Relaxed structures: I4/mmm WSi2(101) on P21/c As2Se3(010)

4 cells of WSi2(101) on 1 of As2Se3(010), with [11-1] along [100]; the film is strained by +1.2% and −4.5% in the plane and +1.0% along its normal. The learned potential PET-MAD placed the film on the substrate, for up to three pairs of terminations. DFT then relaxed up to 6 Å on each side of the interface, with the rest of the substrate held and the rest of the film rigid, and the same atoms of each slab alone.

The interface (20 As, 30 Se, 32 Si and 16 W atoms), relaxed in r2SCAN+rVV10:
98
Lattice="4.3063 0 0 -0.1093 12.1222 0 0 0 50.4" pbc="T T F"
Se 2.314 10.37 7.402
Se 2.379 4.961 7.558
As 3.853 12.05 8.252
As 3.94 3.297 8.394
Se 0.331 7.639 8.451
Se 2.532 1.573 9.391
As 1.745 9.346 9.485
As 1.745 6.024 9.604
Se 0.171 11.004 10.309
Se 0.216 4.325 10.486
Se 4.123 7.921 12.386
Se 4.177 1.185 12.671
As 2.615 6.195 13.234
As 2.608 2.859 13.452
Se 1.805 10.65 13.498
Se 4.013 4.589 14.459
As 0.4 8.92 14.505
As 0.517 0.134 14.724
Se 1.97 7.246 15.286
Se 2.025 1.86 15.571
Se 2.172 10.262 17.377
Se 2.227 4.877 17.662
As 3.68 11.988 18.225
As 3.797 3.203 18.443
Se 0.184 7.533 18.489
Se 2.391 1.472 19.45
As 1.589 9.264 19.496
As 1.582 5.927 19.715
Se 0.02 10.938 20.277
Se 0.074 4.201 20.562
Se 4.123 7.921 22.368
Se 4.177 1.185 22.653
As 2.615 6.195 23.216
As 2.608 2.859 23.434
Se 1.805 10.65 23.48
Se 4.013 4.589 24.441
As 0.4 8.92 24.487
As 0.517 0.134 24.706
Se 1.97 7.246 25.268
Se 2.025 1.86 25.553
Se 2.105 10.442 27.56
Se 2.108 4.873 27.799
As 3.683 3.359 28.115
As 3.521 12.08 28.073
Se 2.272 1.55 29.497
Se 0.093 7.549 29.782
As 2.55 6.141 30.588
Se 0.514 11.681 30.587
Se 4.208 3.984 30.744
As 1.905 9.677 30.692
Si 2.45 1.387 32.166
Si 0.24 7.453 32.163
Si 3.445 10.34 32.341
Si 1.374 4.362 32.396
W 0.255 0.378 33.119
W 3.445 3.443 33.225
W 2.348 6.479 33.194
W 1.235 9.497 33.274
Si 1.275 2.534 34.142
Si 0.172 5.627 34.149
Si 2.28 11.659 34.121
Si 3.386 8.607 34.179
Si 3.429 1.689 35.11
Si 2.324 4.73 35.144
Si 1.225 7.759 35.143
Si 0.119 10.807 35.14
W 1.28 0.823 36.139
W 0.174 3.851 36.147
W 3.376 6.88 36.163
W 2.278 9.926 36.167
Si 2.332 2.975 37.147
Si 1.23 6.005 37.15
Si 0.128 9.042 37.149
Si 3.331 12.073 37.149
Si 0.191 2.123 38.145
Si 3.393 5.153 38.145
Si 2.289 8.184 38.145
Si 1.185 11.214 38.145
W 2.349 1.247 39.116
W 1.245 4.278 39.116
W 0.141 7.308 39.116
W 3.343 10.339 39.116
Si 0.195 0.369 40.158
Si 3.398 3.399 40.158
Si 2.294 6.43 40.158
Si 1.19 9.46 40.158
Si 1.236 2.534 41.146
Si 0.132 5.565 41.146
Si 3.335 8.595 41.146
Si 2.231 11.626 41.146
W 3.386 1.655 42.063
W 2.282 4.685 42.063
W 1.178 7.716 42.063
W 0.074 10.746 42.063
Si 1.227 0.755 43.022
Si 0.123 3.786 43.022
Si 3.326 6.816 43.022
Si 2.222 9.847 43.022

The strained slab of I4/mmm WSi2(101) alone (32 Si and 16 W atoms), relaxed in r2SCAN+rVV10:
48
Lattice="4.3063 0 0 -0.1093 12.1222 0 0 0 24" pbc="T T F"
Si 2.455 1.325 6.609
Si 1.351 4.356 6.609
Si 0.248 7.386 6.609
Si 3.45 10.417 6.609
W 0.283 0.443 7.585
W 3.485 3.473 7.585
W 2.381 6.504 7.585
W 1.277 9.534 7.585
Si 1.315 2.582 8.481
Si 0.211 5.612 8.481
Si 3.413 8.643 8.481
Si 2.309 11.673 8.481
Si 3.46 1.717 9.478
Si 2.356 4.747 9.478
Si 1.252 7.778 9.478
Si 0.148 10.808 9.478
W 1.319 0.842 10.517
W 0.215 3.873 10.517
W 3.417 6.903 10.517
W 2.313 9.934 10.517
Si 2.375 2.996 11.5
Si 1.271 6.027 11.5
Si 0.167 9.058 11.5
Si 3.37 12.088 11.5
Si 0.224 2.14 12.499
Si 3.427 5.171 12.499
Si 2.323 8.201 12.499
Si 1.219 11.232 12.499
W 2.382 1.265 13.469
W 1.278 4.295 13.469
W 0.174 7.326 13.469
W 3.377 10.356 13.469
Si 0.229 0.386 14.512
Si 3.431 3.417 14.512
Si 2.327 6.447 14.512
Si 1.223 9.478 14.512
Si 1.27 2.552 15.5
Si 0.166 5.582 15.5
Si 3.368 8.613 15.5
Si 2.264 11.644 15.5
W 3.419 1.672 16.416
W 2.315 4.703 16.416
W 1.211 7.733 16.416
W 0.107 10.764 16.416
Si 1.261 0.773 17.375
Si 0.157 3.803 17.375
Si 3.359 6.834 17.375
Si 2.255 9.865 17.375
